Tetragonal Cs4KLiO2Te from first principles

This crystal was built from K5LiO2Te (P4/mmm; itself a randomly generated crystal) by replacing 80% of the K by Cs in an ordered pattern.

How was it computed?
We optimised the atoms and lattice with plane-wave r2SCAN in VASP, keeping the symmetry. We then ran the hybrid PBE0@PBE (GPAW) on the result. For comparison we relaxed it with PBEsol (Quantum ESPRESSO).

Computing times, on virtual CPUs of a shared AMD EPYC server
Method | k-points | One run
r2SCAN (VASP) | 5×5×3 | not given
PBEsol (Quantum ESPRESSO) | 5×5×3 | 2.8 min on 6 CPUs
PBE0@PBE (GPAW) | 3×3×2 | not given
One run is the wall time to compute the 9-atom cell from scratch, at fixed geometry with those k-points, plus any analysis of its bands, orbitals and charges, which differs between methods.

Spin-orbit coupling is left out of the properties listed below, though the crystal holds Te.

What does the calculation predict?
Band gap (eV): r2SCAN gives 1.12, PBE0@PBE gives 2.88, PBEsol gives 0.89
Formation energy (eV/atom): r2SCAN gives −1.272, PBEsol gives −1.143
Volume per atom (Å³): r2SCAN gives 36.11, PBEsol gives 34.46
Harmonic-mean electron mass (m_e): r2SCAN gives 0.378, PBEsol gives 0.332

In r2SCAN the gap is nearly direct; the valence edge is mainly O p; the conduction edge is mainly Cs s and Te s. mBJ in the program VASP has no result, as it failed a test of convergence.

What is known of its stability?
At 0 K, the machine-learned potential MACE-MPA-0 finds a vibration that is very soft or unstable. Its r2SCAN energy of mixing from K5LiO2Te and Cs5LiO2Te in the P4/mmm structure is +24 meV/atom.

Where are the atoms?
The crystal is tetragonal (P4/mmm). Its primitive cell in POSCAR format:
Cs4KLiO2Te
1.0
4.2256 0 4.2256
4.2256 0 -4.2256
0 9.101 0
Li O Cs K Te
1 2 4 1 1
Direct
0.5 0.5 0
0.5 0.5 0.1957
0.5 0.5 0.8043
0 0.5 0.2328
0.5 0 0.2328
0.5 0 0.7672
0 0.5 0.7672
0.5 0.5 0.5
0 0 0.5